Relaxed surfaces of YKTh2O6 (P-3m1)

Miller indices refer to the conventional cell with roughly a = 3.9 Å, c = 11.2 Å. A slab's termination, or an adsorbate's site, needn't be the most stable one. Unless it was free, the lattice is the bulk crystal's, which may come from another functional.

A (0001) slab (2 K, 12 O, 4 Th and 2 Y atoms), relaxed in r2SCAN:
20
Lattice="3.8553 0 0 0 6.6777 0 0 0 27.8873" pbc="T T F"
K 0 0.091 8.126
O 1.928 5.691 9.574
O 0 2.159 9.775
Th 0 4.435 10.821
Th 1.928 1.139 10.909
O 1.928 3.399 11.47
O 0 6.63 11.513
O 1.928 1.139 13.1
O 0 4.426 13.067
Y 1.928 3.364 13.945
Y 0 6.652 13.942
O 0 2.199 14.788
O 1.928 5.591 14.82
O 1.928 3.386 16.375
O 0 6.617 16.417
Th 0 2.2 16.979
Th 1.928 5.581 17.066
O 1.928 1.18 18.112
O 0 4.326 18.314
K 1.928 3.248 19.762
